Relaxed point defects in CsDy5S8 (C2/m)

Each is one defect in a periodic cell, named by the atoms that it adds and removes. Nearby atoms may have rearranged, and its site needn't be the most stable one. Unless it was free, the lattice is the bulk crystal's, which may come from another functional.

Cs in place of one Dy atom (Cs5Dy19S32, charge +1, atomic moments summing to 0.6 μB), loosely relaxed in r2SCAN+rVV10:
56
Lattice="-10.1297 -5.9594 -0.104 -7.793 1.9865 -9.3866 2.3367 -7.9458 -9.2826" pbc="T T T"
S -12.037 -9.893 -18.636
S -15.146 -9.427 -16.026
Cs -13.49 -12.158 -15.783
S -10.842 -7.979 -15.391
S -7.867 -5.983 -15.259
Dy -13.443 -7.915 -14.533
Dy -6.693 -3.978 -13.834
Dy -6.69 -7.841 -13.619
Dy -10.075 -9.902 -13.464
Dy -9.97 -5.927 -13.538
S -12.543 -9.839 -12.723
S -2.379 -8.014 -12.712
S -15.485 -7.921 -12.677
S -12.514 -5.943 -12.689
S -5.38 -9.978 -12.564
S -5.436 -5.882 -12.543
S -8.718 -11.858 -12.277
S -8.871 -7.931 -12.18
S -8.851 -3.931 -12.246
Dy -13.431 -7.933 -10.852
Dy -3.285 -5.962 -10.934
Dy -3.245 -9.877 -10.796
Dy -13.498 -3.959 -10.846
Cs -7.465 -2.09 -9.694
Cs -7.49 -9.81 -9.606
S -11.184 -3.934 -9.484
S -11.182 -7.927 -9.389
S -4.27 -7.913 -9.37
S -4.279 -3.995 -9.374
S -1.017 -9.833 -9.295
Cs 1.961 -7.886 -9.316
S -14.445 -5.927 -9.312
Cs -7.865 -5.933 -9.288
S -1.089 -5.945 -9.303
Dy -12.079 -5.903 -7.961
Dy -12.068 -1.925 -8.002
Dy -2.075 -3.954 -7.871
Dy -2.091 -7.89 -7.817
S -7.879 -0.743 -6.636
S -6.821 -7.943 -6.458
S -6.823 -4.056 -6.449
S -9.642 -1.862 -6.334
S -10.121 -6.019 -6.087
S -12.677 -3.793 -6.133
S -3.127 -1.929 -6.054
S -3.083 -5.937 -6.021
S -0.035 -3.99 -5.99
Dy -5.638 -5.993 -5.157
Dy -5.703 -2.092 -5.141
Dy -8.933 -7.965 -4.696
Dy -8.935 -4.039 -4.682
Dy -12.257 -5.925 -4.28
Dy -2.159 -3.926 -4.195
S -7.709 -5.968 -3.306
S -4.713 -3.963 -3.33
S -0.946 -1.967 -2.909

Cs in place of one Dy atom (Cs5Dy19S32, charge +3, atomic moments summing to 0.7 μB), loosely relaxed in r2SCAN+rVV10:
56
Lattice="-10.1297 -5.9594 -0.104 -7.793 1.9865 -9.3866 2.3367 -7.9458 -9.2826" pbc="T T T"
S -14.549 -9.952 -15.908
S -7.827 -5.829 -15.508
S -10.7 -7.834 -15.365
Dy -13.362 -7.912 -14.778
Dy -3.204 -5.886 -14.307
Dy -6.505 -7.827 -14.138
Dy -6.503 -3.887 -14.07
Dy -9.789 -9.834 -13.505
Dy -9.767 -5.871 -13.496
S -12.366 -9.729 -12.882
S -15.38 -7.846 -12.87
S -12.384 -5.918 -12.8
S -5.346 -5.838 -12.802
S -5.274 -9.819 -12.668
S -2.31 -8.01 -12.632
S -8.654 -11.855 -12.222
S -8.54 -7.847 -12.246
S -8.6 -3.884 -12.245
Dy -13.302 -7.963 -11.098
Dy -13.368 -4.084 -11.079
Cs -5.565 -7.202 -10.018
S -14.429 -6.015 -9.606
S -2.251 -5.773 -9.633
S -3.869 -4.44 -9.596
Cs -17.491 -3.941 -9.6
S -11.258 -7.85 -9.356
S -11.327 -3.885 -9.393
S -14.344 -2.031 -9.356
Cs -7.863 -1.819 -9.365
Cs -8.33 -10.012 -9.252
S -1.056 -9.759 -9.29
Cs -8.565 -5.669 -9.103
S -4.787 -10.014 -8.919
Dy -12.372 -5.869 -7.894
Dy -12.052 -1.878 -7.869
Dy -2.081 -7.934 -7.714
Dy -2.067 -3.79 -7.701
S -6.791 -7.841 -6.632
S -6.8 -3.903 -6.55
S -6.703 0.135 -6.527
S -10.218 -5.862 -6.092
S -13.122 -3.857 -6.097
S -0.016 -3.922 -6.05
S -10.081 -1.936 -6.114
S -3.025 -5.907 -6.036
S -3.046 -1.941 -6.022
Dy -5.62 -5.891 -5.299
Dy -5.624 -1.88 -5.289
Dy -8.891 -7.863 -4.806
Dy -8.887 -3.9 -4.708
Dy -12.209 -5.88 -4.207
Dy -2.016 -3.925 -4.122
S -7.629 -5.899 -3.424
S -4.613 -4.018 -3.388
S -0.831 -1.927 -2.918
Dy -5.4 -2.079 -1.759
